Relaxed point defects in ZnCN2 (I-42d)

Each is one defect in a periodic cell, named by the atoms that it adds and removes. Nearby atoms may have rearranged, and its site needn't be the most stable one. Unless it was free, the lattice is the bulk crystal's, which may come from another functional.

One interstitial Ni atom (C16N32NiZn16, charge +3, atomic moments summing to 2.7 μB), loosely relaxed in r2SCAN:
65
Lattice="8.789 0 -5.4098 0 -8.789 -5.4098 0 8.789 -5.4098" pbc="T T T"
C 6.637 -0.55 -14.165
N 8.181 2.721 -13.965
N 6.078 -0.528 -13.073
C 8.205 2.217 -12.85
N 8.126 1.721 -11.726
C 6.645 -3.863 -11.479
Zn 2.231 -0.445 -11.47
Zn 6.438 0.621 -11.546
C 6.627 4.972 -11.48
N 3.808 -1.622 -11.195
N 4.87 1.82 -11.237
N 7.196 -3.99 -10.389
N 7.136 5.018 -10.365
C 4.786 2.37 -10.157
C 3.814 -2.151 -10.089
Zn 8.384 6.576 -10.14
N 7.009 -0.301 -9.881
N 1.756 0.684 -9.944
N 7.185 8.152 -9.848
N 4.736 2.955 -9.063
N 4.96 -6.109 -9.01
N 3.752 -2.674 -8.98
N 3.885 6.096 -8.967
Zn 3.024 4.347 -8.858
Zn 6.519 -4.877 -8.762
Zn 2.207 -3.908 -8.806
C 6.536 -0.48 -8.752
C 2.233 0.592 -8.818
Zn 6.514 4.042 -8.763
N 0.608 -2.611 -8.481
N 7.995 2.702 -8.542
N 2.735 0.586 -7.701
N 6.083 -0.656 -7.64
Zn 3.862 -6.583 -7.479
Zn 4.847 -2.258 -7.404
Zn 4.018 2.091 -7.351
C 8.122 2.19 -7.435
Zn 4.889 6.675 -7.351
C 0.574 -2.193 -7.343
N 2.573 -5.026 -7.188
N 6.107 -3.797 -7.182
N 2.782 3.678 -7.077
N 6.095 5.081 -7.149
N 8.178 1.652 -6.335
N 0.641 7.075 -6.346
C 2.135 -4.926 -6.069
N 0.686 -1.853 -6.149
Zn 2.371 -0.438 -6.112
Zn 6.637 0.381 -6.012
C 2.209 3.792 -6.012
N 3.829 -1.7 -5.797
N 5.051 1.588 -5.792
N 1.67 -4.89 -4.902
N 1.638 3.819 -4.922
Zn 0.381 -6.68 -4.715
Zn 0.264 -3.48 -4.733
C 3.882 -2.192 -4.674
Ni 0.022 -0.756 -4.687
C 4.97 2.134 -4.697
Zn 0.278 2.408 -4.738
N 1.489 0.553 -4.52
C 2.065 0.55 -3.405
N 0.44 -2.12 -3.345
N 2.614 0.616 -2.331
C 0.504 -1.951 -2.128

One interstitial Fe atom (C16FeN32Zn16, charge +2, atomic moments summing to 3.8 μB), relaxed in r2SCAN:
65
Lattice="8.789 0 -5.4098 0 -8.789 -5.4098 0 8.789 -5.4098" pbc="T T T"
C 6.524 -0.63 -14.266
N 8.092 2.558 -13.937
N 5.977 -0.598 -13.171
C 8.148 2.174 -12.789
N 8.099 1.816 -11.596
C 6.494 -3.804 -11.46
Zn 2.158 -0.365 -11.53
Zn 6.162 0.383 -11.534
C 6.74 4.86 -11.506
N 4.868 1.799 -11.293
N 3.782 -1.543 -11.239
N 7.03 -3.86 -10.355
N 7.309 4.844 -10.4
Zn 8.485 -2.594 -10.15
C 4.874 2.305 -10.174
Zn 8.714 3.167 -10.226
C 3.856 -2.1 -10.149
N 7.121 -0.589 -10.055
Zn 8.415 6.605 -10.126
N 7.044 8.044 -9.959
N 1.659 0.653 -9.927
N 4.933 -6.141 -9.076
N 3.872 -2.661 -9.059
N 4.929 2.808 -9.063
N 3.786 6.001 -9.048
C 6.679 -0.598 -8.893
C 2.238 0.575 -8.853
Zn 6.507 -4.961 -8.819
Zn 2.272 -3.822 -8.765
Zn 2.239 4.743 -8.778
Zn 6.426 4.065 -8.72
N 0.679 -2.554 -8.489
N 8.042 2.865 -8.445
N 6.238 -0.704 -7.768
N 2.833 0.569 -7.783
Zn 3.822 -6.501 -7.49
Zn 5.001 -2.298 -7.502
C 0.606 -2.087 -7.37
Zn 3.978 2.192 -7.445
C 8.129 2.257 -7.391
Zn 4.716 6.636 -7.44
N 2.648 -4.914 -7.186
N 6.202 -3.877 -7.183
N 2.721 3.724 -7.162
N 5.968 5.098 -7.143
N 8.131 1.657 -6.322
N 0.654 7.096 -6.315
N 0.637 -1.633 -6.215
Zn 2.685 -0.445 -6.166
C 2.114 -4.92 -6.084
Zn 6.612 0.367 -6.121
C 2.214 3.867 -6.06
N 3.963 -1.868 -5.9
N 4.995 1.569 -5.869
Fe 0.078 0.173 -5.325
N 1.582 -4.987 -4.977
N 1.688 3.971 -4.955
C 3.905 -2.333 -4.766
C 4.933 2.106 -4.767
Zn 0.391 -6.607 -4.744
N 1.874 0.502 -4.649
C 2.223 0.567 -3.47
N 0.658 -2.795 -3.091
N 2.591 0.703 -2.316
C 0.616 -2.237 -2

One interstitial Fe atom (C16FeN32Zn16, charge +4, atomic moments summing to 3.9 μB), loosely relaxed in r2SCAN:
65
Lattice="8.789 0 -5.4098 0 -8.789 -5.4098 0 8.789 -5.4098" pbc="T T T"
C 6.577 -0.621 -14.198
N 8.134 2.432 -13.822
N 6.03 -0.606 -13.101
C 8.238 1.906 -12.727
N 8.235 1.392 -11.594
Zn 2.23 -0.463 -11.482
Zn 6.251 0.501 -11.522
C 6.668 4.885 -11.459
C 6.584 -3.98 -11.392
N 4.893 1.889 -11.265
N 3.824 -1.646 -11.209
N 7.208 4.982 -10.359
N 7.132 -4.125 -10.302
C 4.819 2.446 -10.183
Zn 8.425 6.592 -10.228
C 3.881 -2.201 -10.114
N 1.749 0.686 -9.975
N 6.928 -0.432 -9.933
N 7.107 8.084 -9.891
N 4.769 3.048 -9.103
N 4.902 -6.205 -9.008
N 3.871 -2.768 -9.027
N 3.853 6.1 -8.987
C 2.307 0.624 -8.879
Zn 2.869 4.414 -8.867
Zn 2.223 -3.875 -8.788
C 6.522 -0.547 -8.778
Zn 6.543 -5.08 -8.683
Zn 6.555 4.067 -8.745
N 0.716 -2.53 -8.597
N 8.006 2.658 -8.515
N 2.887 0.646 -7.809
N 6.128 -0.722 -7.638
C 0.511 -2.175 -7.452
Zn 3.77 -6.519 -7.428
Zn 4.924 -2.356 -7.424
Zn 4.081 2.231 -7.409
C 8.062 2.183 -7.384
Zn 4.865 6.572 -7.356
N 2.5 -4.968 -7.137
N 6.122 -3.939 -7.147
N 2.79 3.744 -7.077
N 6.058 4.981 -7.075
N 0.658 7.092 -6.435
N 0.346 -1.889 -6.264
N 8.014 1.711 -6.253
C 2.022 -4.872 -6.031
Zn 3.02 -0.004 -6.004
Zn 6.553 0.342 -6.028
C 2.212 3.825 -6.012
N 3.894 -1.75 -5.84
N 4.79 1.387 -5.743
Fe 0.052 -0.537 -4.964
N 1.517 -4.833 -4.878
N 1.651 3.828 -4.917
Zn 0.121 -3.333 -4.76
Zn 0.347 -6.711 -4.67
C 3.904 -2.217 -4.706
C 4.828 2.007 -4.664
Zn 0.305 2.442 -4.698
N 1.692 0.582 -4.585
N 0.424 -1.893 -3.459
C 2.144 0.573 -3.417
N 2.58 0.644 -2.291
C 0.496 -1.829 -2.233

One interstitial Fe atom (C16FeN32Zn16, atomic moments summing to 2.1 μB), loosely relaxed in r2SCAN:
65
Lattice="8.789 0 -5.4098 0 -8.789 -5.4098 0 8.789 -5.4098" pbc="T T T"
C 6.627 -0.569 -14.229
N 8.097 2.645 -14.039
N 6.109 -0.624 -13.117
C 8.171 2.175 -12.905
N 8.151 1.706 -11.776
C 6.832 5.081 -11.583
Zn 2.303 -0.436 -11.5
Zn 6.541 0.471 -11.547
C 6.582 -3.77 -11.412
N 5.022 1.758 -11.305
N 3.935 -1.615 -11.19
N 7.091 5.121 -10.355
N 7.045 -3.694 -10.27
Zn 8.39 -2.046 -10.18
C 4.977 2.258 -10.186
C 3.88 -2.185 -10.109
Zn 8.432 6.593 -10.098
N 1.775 0.733 -9.972
N 7.044 -0.538 -9.939
N 7.156 8.199 -9.922
N 4.867 -6.204 -9.121
N 5.006 2.757 -9.068
N 3.762 -2.743 -9.021
N 3.748 6.132 -8.993
Zn 6.408 -5.049 -8.889
Zn 2.192 -3.984 -8.808
C 6.57 -0.605 -8.814
C 2.223 0.655 -8.834
Zn 6.556 4.057 -8.817
Zn 2.141 4.915 -8.777
N 8.106 2.732 -8.601
N 0.645 -2.746 -8.488
Fe 7.667 -3.169 -7.881
N 6.151 -0.78 -7.668
N 2.699 0.66 -7.704
Zn 3.939 2.243 -7.503
C 8.148 2.221 -7.489
Zn 3.897 -6.576 -7.438
Zn 4.793 -2.318 -7.402
C 0.627 -2.192 -7.402
Zn 4.858 6.601 -7.426
N 2.678 -5.007 -7.184
N 6.031 -3.943 -7.187
N 2.663 3.79 -7.233
N 6.102 5.007 -7.131
N 8.116 1.71 -6.372
N 0.671 -1.621 -6.316
N 0.853 7.043 -6.164
C 2.155 -4.933 -6.077
Zn 2.246 -0.374 -6.097
Zn 6.612 0.38 -6.129
C 2.172 3.811 -6.107
N 4.985 1.595 -5.949
N 3.786 -1.683 -5.835
N 1.62 -4.932 -4.972
N 1.684 3.754 -4.985
Zn 0.422 -6.584 -4.802
C 4.887 2.079 -4.83
Zn 0.394 2.212 -4.759
C 3.807 -2.17 -4.708
N 1.679 0.661 -4.513
C 2.187 0.608 -3.397
N 0.614 -2.557 -3.095
N 2.701 0.628 -2.286
C 0.428 -2.251 -1.823

One interstitial Fe atom (C16FeN32Zn16, charge -2), loosely relaxed in r2SCAN:
65
Lattice="8.789 0 -5.4098 0 -8.789 -5.4098 0 8.789 -5.4098" pbc="T T T"
C 6.611 -0.593 -14.101
N 8.101 2.672 -14.073
N 6.081 -0.668 -12.996
C 8.145 2.156 -12.958
N 8.135 1.655 -11.843
C 6.558 -3.791 -11.522
C 6.589 5.043 -11.505
Zn 2.215 -0.429 -11.42
Zn 6.609 0.356 -11.346
N 5.023 1.665 -11.278
N 3.731 -1.763 -11.246
N 7.084 -3.755 -10.418
N 7.084 5.103 -10.383
Zn 8.421 -2.183 -10.205
C 4.996 2.198 -10.172
Zn 8.396 6.663 -10.249
C 3.793 -2.261 -10.128
N 7.267 -0.614 -9.799
N 1.646 0.572 -9.801
N 7.137 8.218 -9.797
N 5.045 2.727 -9.066
N 3.748 6.051 -9.065
N 5.008 -6.044 -9
N 3.773 -2.752 -9.005
Zn 6.594 -4.768 -8.795
Zn 2.185 -4.025 -8.797
Zn 6.667 3.978 -8.775
Zn 2.123 4.802 -8.774
N 0.68 -2.674 -8.66
C 2.177 0.588 -8.697
N 8.164 2.752 -8.617
C 7.083 -0.463 -8.524
Fe 8.783 -0.005 -7.701
C 8.306 1.847 -7.73
N 6.144 -0.569 -7.635
N 2.714 0.655 -7.595
Zn 3.892 -6.744 -7.5
C 0.639 -2.16 -7.543
Zn 4.886 -2.054 -7.506
Zn 4.032 2.191 -7.463
Zn 4.76 6.588 -7.463
N 2.695 -5.07 -7.214
N 6.089 -3.721 -7.213
N 2.756 3.746 -7.224
N 6.037 5.033 -7.224
N 8.239 1.512 -6.468
N 0.543 7.276 -6.464
N 0.654 -1.662 -6.427
C 2.195 -5.044 -6.096
C 2.23 3.788 -6.115
Zn 6.566 0.421 -6.01
N 3.766 -1.679 -5.868
Zn 2.188 -0.365 -5.946
N 5.054 1.757 -5.831
N 1.699 -5.105 -4.974
N 1.695 3.761 -5.016
Zn 0.387 -6.664 -4.843
C 3.794 -2.21 -4.762
Zn 0.374 2.173 -4.805
C 4.99 2.255 -4.713
N 1.561 0.631 -4.408
N 0.627 -2.763 -3.198
C 1.704 0.461 -3.132
C 0.482 -1.851 -2.317
N 2.621 0.571 -2.22

One interstitial Fe atom (C16FeN32Zn16, charge -4, atomic moments summing to 1.9 μB), relaxed in r2SCAN:
65
Lattice="8.789 0 -5.4098 0 -8.789 -5.4098 0 8.789 -5.4098" pbc="T T T"
C 6.653 -0.655 -14.142
N 8.135 2.724 -14.028
N 6.105 -0.652 -13.036
C 8.199 2.173 -12.933
N 8.218 1.639 -11.832
C 6.456 -3.801 -11.515
Zn 2.068 -0.383 -11.474
C 6.532 4.99 -11.451
Zn 6.644 0.359 -11.389
N 5.12 1.733 -11.275
N 3.803 -1.632 -11.185
N 6.976 -3.777 -10.412
N 7.055 5.022 -10.344
Zn 8.489 6.504 -10.344
Zn 8.348 -2.248 -10.187
C 3.802 -2.189 -10.101
C 5.076 2.2 -10.14
N 7.186 -0.645 -9.823
N 1.611 0.698 -9.833
N 7.175 8.085 -9.833
N 5.05 -6.061 -8.998
N 3.735 -2.73 -8.997
N 5.119 2.667 -9.009
N 3.667 6.115 -9.009
Zn 6.593 -4.76 -8.754
Zn 2.194 -4.034 -8.753
C 2.134 0.649 -8.733
Zn 6.798 3.908 -8.657
Zn 1.988 4.875 -8.658
N 0.65 -2.73 -8.618
Fe 8.788 -0.003 -8.632
N 8.326 2.765 -8.56
C 6.982 -0.464 -8.512
C 8.338 1.719 -7.733
N 6.05 -0.599 -7.628
N 2.682 0.646 -7.627
Zn 3.955 -6.715 -7.474
C 0.588 -2.179 -7.523
Zn 4.833 -2.078 -7.474
Zn 4.058 2.124 -7.442
Zn 4.728 6.659 -7.443
N 2.773 -5.035 -7.154
N 6.015 -3.757 -7.155
N 2.822 3.74 -7.23
N 5.965 5.044 -7.23
N 0.572 -1.645 -6.421
N 8.047 1.744 -6.422
N 0.736 7.042 -6.421
Zn 6.718 0.377 -6.063
C 2.331 3.798 -6.105
C 2.255 -4.996 -6.041
Zn 2.145 -0.362 -5.978
N 3.67 -1.735 -5.863
N 4.983 1.627 -5.774
N 1.81 3.774 -5.002
Zn 0.297 -6.512 -4.935
N 1.731 -5.03 -4.935
Zn 0.44 2.243 -4.777
C 3.712 -2.205 -4.73
C 4.984 2.186 -4.691
N 1.602 0.641 -4.412
N 0.461 -2.77 -3.149
C 1.805 0.46 -3.101
C 0.448 -1.725 -2.322
N 2.737 0.596 -2.217

One interstitial Fe atom (C16FeN32Zn16, charge -3, atomic moments summing to 1 μB), relaxed in r2SCAN:
65
Lattice="8.789 0 -5.4098 0 -8.789 -5.4098 0 8.789 -5.4098" pbc="T T T"
C 6.617 -0.674 -14.123
N 8.136 2.76 -14.018
N 6.082 -0.68 -13.014
C 8.19 2.198 -12.928
N 8.197 1.645 -11.836
C 6.525 -3.81 -11.521
C 6.574 4.96 -11.456
Zn 2.111 -0.356 -11.448
Zn 6.613 0.377 -11.408
N 5.092 1.734 -11.278
N 3.771 -1.671 -11.215
N 7.027 -3.755 -10.405
N 7.108 4.968 -10.352
Zn 8.457 6.527 -10.29
Zn 8.342 -2.211 -10.221
C 3.791 -2.214 -10.121
C 5.042 2.208 -10.147
N 7.181 -0.601 -9.828
N 1.653 0.714 -9.817
N 7.133 8.07 -9.817
N 5.039 -6.045 -9.017
N 3.745 -2.748 -9.014
N 5.084 2.685 -9.02
N 3.704 6.099 -9.018
Zn 6.579 -4.756 -8.767
Zn 2.206 -4.039 -8.765
Fe 8.788 -0.002 -8.674
C 2.168 0.668 -8.713
Zn 6.792 3.84 -8.687
Zn 1.996 4.945 -8.687
N 0.649 -2.765 -8.609
N 8.263 2.578 -8.584
C 6.971 -0.485 -8.522
C 8.354 1.634 -7.666
N 6.061 -0.621 -7.626
N 2.704 0.674 -7.605
Zn 3.952 -6.684 -7.479
C 0.597 -2.204 -7.519
Zn 4.834 -2.109 -7.478
Zn 4.035 2.185 -7.44
Zn 4.751 6.597 -7.437
N 2.742 -5.03 -7.15
N 6.045 -3.762 -7.153
N 2.75 3.778 -7.236
N 6.037 5.005 -7.236
N 0.593 -1.652 -6.426
N 8.107 1.646 -6.376
N 0.678 7.139 -6.376
C 2.263 3.804 -6.11
C 2.213 -4.965 -6.045
Zn 2.176 -0.381 -5.998
Zn 6.675 0.35 -6.038
N 3.699 -1.736 -5.865
N 5.015 1.666 -5.807
N 1.761 3.75 -4.995
Zn 0.329 -6.532 -4.878
N 1.677 -4.973 -4.941
Zn 0.446 2.205 -4.811
C 3.747 -2.212 -4.735
C 4.994 2.209 -4.714
N 1.607 0.596 -4.418
N 0.524 -2.584 -3.174
C 1.816 0.48 -3.112
C 0.433 -1.639 -2.257
N 2.726 0.617 -2.215

One interstitial Fe atom (C16FeN32Zn16, charge -1, atomic moments summing to 1.1 μB), relaxed in r2SCAN:
65
Lattice="8.789 0 -5.4098 0 -8.789 -5.4098 0 8.789 -5.4098" pbc="T T T"
C 6.655 -0.584 -14.118
N 8.137 2.702 -13.936
N 6.132 -0.675 -13.01
C 8.17 2.204 -12.815
N 8.139 1.711 -11.693
C 6.535 -3.844 -11.556
Zn 2.195 -0.389 -11.46
C 6.581 5.067 -11.533
Zn 6.654 0.332 -11.365
N 3.719 -1.73 -11.263
N 5.066 1.635 -11.265
N 7.064 -3.846 -10.451
N 7.111 5.126 -10.424
Zn 8.423 6.704 -10.316
Zn 8.4 -2.363 -10.243
C 5.024 2.164 -10.162
C 3.779 -2.228 -10.146
N 7.282 -0.687 -9.789
N 1.625 0.581 -9.82
N 7.177 8.244 -9.815
N 5.056 2.697 -9.054
N 5.047 -6.058 -9.02
N 3.76 -2.723 -9.025
N 3.737 6.079 -9.042
Zn 6.573 4.035 -8.868
Zn 6.597 -4.785 -8.78
Zn 2.218 -3.998 -8.773
N 0.676 -2.663 -8.696
C 2.148 0.583 -8.711
Zn 2.178 4.788 -8.748
C 6.98 -0.577 -8.521
N 8.163 2.819 -8.529
C 0.606 -2.184 -7.567
N 6.06 -0.594 -7.636
N 2.672 0.647 -7.603
Zn 3.982 -6.681 -7.481
Zn 4.795 -2.071 -7.477
Zn 4.028 2.153 -7.459
Zn 4.774 6.623 -7.459
C 8.176 2.294 -7.417
N 6.02 5.025 -7.254
N 2.718 -5.062 -7.193
N 6.053 -3.704 -7.226
N 2.781 3.735 -7.186
N 0.512 7.373 -6.567
N 0.601 -1.717 -6.432
N 8.129 1.765 -6.312
C 2.229 -5.046 -6.07
C 2.266 3.766 -6.077
Zn 2.111 -0.395 -5.995
Zn 6.592 0.398 -6.045
N 3.697 -1.673 -5.854
N 5.035 1.696 -5.83
N 1.748 3.73 -4.965
N 1.746 -5.106 -4.943
Zn 0.41 -6.606 -4.702
C 3.755 -2.192 -4.744
Zn 0.442 2.228 -4.709
C 5.005 2.219 -4.723
N 1.481 0.539 -4.365
N 0.571 -2.89 -3.17
Fe 0.08 -0.263 -3.135
C 1.866 0.395 -3.113
C 0.484 -1.919 -2.345
N 2.754 0.614 -2.23

One interstitial Fe atom (C16FeN32Zn16, charge +1, atomic moments summing to 2.9 μB), loosely relaxed in r2SCAN:
65
Lattice="8.789 0 -5.4098 0 -8.789 -5.4098 0 8.789 -5.4098" pbc="T T T"
C 6.508 -0.627 -14.268
N 8.092 2.578 -13.978
N 5.957 -0.58 -13.176
C 8.081 2.152 -12.837
N 7.97 1.752 -11.669
Zn 6.27 0.454 -11.567
C 6.545 -3.755 -11.484
Zn 2.156 -0.381 -11.54
C 6.742 4.858 -11.521
N 4.859 1.797 -11.279
N 3.754 -1.601 -11.243
N 7.093 -3.786 -10.385
N 7.3 4.827 -10.416
Zn 8.443 -2.358 -10.152
C 3.833 -2.151 -10.151
C 4.877 2.309 -10.166
Zn 8.398 6.576 -10.136
N 7.057 -0.564 -10.009
N 7.037 8.038 -9.957
N 1.665 0.621 -9.921
N 4.958 -6.078 -9.071
N 3.849 -2.71 -9.058
N 4.951 2.81 -9.051
N 3.759 6.016 -9.044
C 2.268 0.551 -8.86
Zn 6.565 -4.902 -8.85
Zn 2.227 -3.861 -8.784
C 6.624 -0.572 -8.846
Zn 2.21 4.759 -8.793
Zn 6.458 4.07 -8.743
N 0.658 -2.602 -8.523
N 8.042 2.857 -8.427
N 2.878 0.541 -7.797
N 6.183 -0.699 -7.718
Zn 3.849 -6.503 -7.496
Zn 4.97 -2.315 -7.495
C 0.644 -2.099 -7.409
Zn 3.981 2.183 -7.442
C 8.137 2.243 -7.375
Zn 4.718 6.644 -7.448
N 2.653 -4.922 -7.199
N 6.214 -3.858 -7.207
N 2.695 3.709 -7.185
N 6.006 5.128 -7.167
N 0.727 -1.611 -6.278
N 8.149 1.639 -6.31
N 0.639 7.086 -6.323
Zn 2.537 -0.497 -6.191
C 2.129 -4.94 -6.093
Zn 6.595 0.375 -6.105
C 2.185 3.838 -6.082
N 3.933 -1.86 -5.899
N 5.035 1.642 -5.868
N 1.618 -5.025 -4.979
N 1.654 3.92 -4.976
Fe 0.082 0.261 -4.932
C 3.882 -2.323 -4.767
C 4.961 2.171 -4.764
Zn 0.007 2.888 -4.798
Zn 0.417 -6.625 -4.732
N 1.973 0.562 -4.635
C 2.254 0.564 -3.437
N 0.635 -2.784 -3.111
N 2.63 0.7 -2.276
C 0.6 -2.239 -2.012

One interstitial Fe atom (C16FeN32Zn16, charge +3, atomic moments summing to 4.6 μB), loosely relaxed in r2SCAN:
65
Lattice="8.789 0 -5.4098 0 -8.789 -5.4098 0 8.789 -5.4098" pbc="T T T"
C 6.611 -0.551 -14.177
N 8.125 2.683 -13.962
N 6.054 -0.516 -13.085
C 8.191 2.201 -12.838
N 8.144 1.715 -11.711
C 6.546 -3.902 -11.478
Zn 6.464 0.589 -11.539
C 6.613 4.932 -11.49
Zn 2.226 -0.482 -11.435
N 3.818 -1.633 -11.223
N 4.899 1.786 -11.23
N 7.044 -4.051 -10.368
N 7.154 5.012 -10.392
C 4.823 2.378 -10.17
C 3.85 -2.185 -10.128
Zn 8.382 6.581 -10.142
N 7.103 -0.298 -9.88
N 1.682 0.653 -9.939
N 7.147 8.14 -9.866
N 4.778 3.008 -9.103
N 4.879 -6.196 -9.031
N 3.819 -2.737 -9.034
N 3.849 6.11 -9
Zn 2.933 4.393 -8.877
Zn 2.241 -3.908 -8.798
C 6.574 -0.467 -8.777
C 2.244 0.618 -8.846
Zn 6.535 4.066 -8.791
Zn 6.436 -4.963 -8.747
N 0.683 -2.624 -8.525
N 8.014 2.715 -8.533
N 2.832 0.662 -7.782
N 6.071 -0.656 -7.687
Zn 4.875 -2.286 -7.458
Zn 3.842 -6.573 -7.412
C 0.522 -2.287 -7.368
Zn 4.093 2.197 -7.429
C 8.057 2.202 -7.421
Zn 4.88 6.671 -7.385
N 2.571 -5.026 -7.159
N 6.056 -3.874 -7.173
N 6.059 5.067 -7.174
N 2.823 3.726 -7.08
N 0.674 6.999 -6.355
N 8.023 1.687 -6.308
N 0.409 -2.013 -6.173
C 2.1 -4.934 -6.051
Zn 2.952 -0.001 -5.994
Zn 6.551 0.34 -6.031
C 2.25 3.787 -6.009
N 3.864 -1.712 -5.841
N 4.777 1.373 -5.751
N 1.608 -4.909 -4.895
N 1.7 3.768 -4.909
Zn 0.309 -6.736 -4.718
Zn 0.129 -3.59 -4.744
C 3.881 -2.197 -4.715
Fe 0.158 -0.834 -4.71
C 4.812 2.003 -4.68
Zn 0.277 2.433 -4.73
N 1.621 0.545 -4.54
C 2.107 0.568 -3.379
N 0.472 -2.206 -3.35
N 2.565 0.646 -2.268
C 0.539 -2.035 -2.127
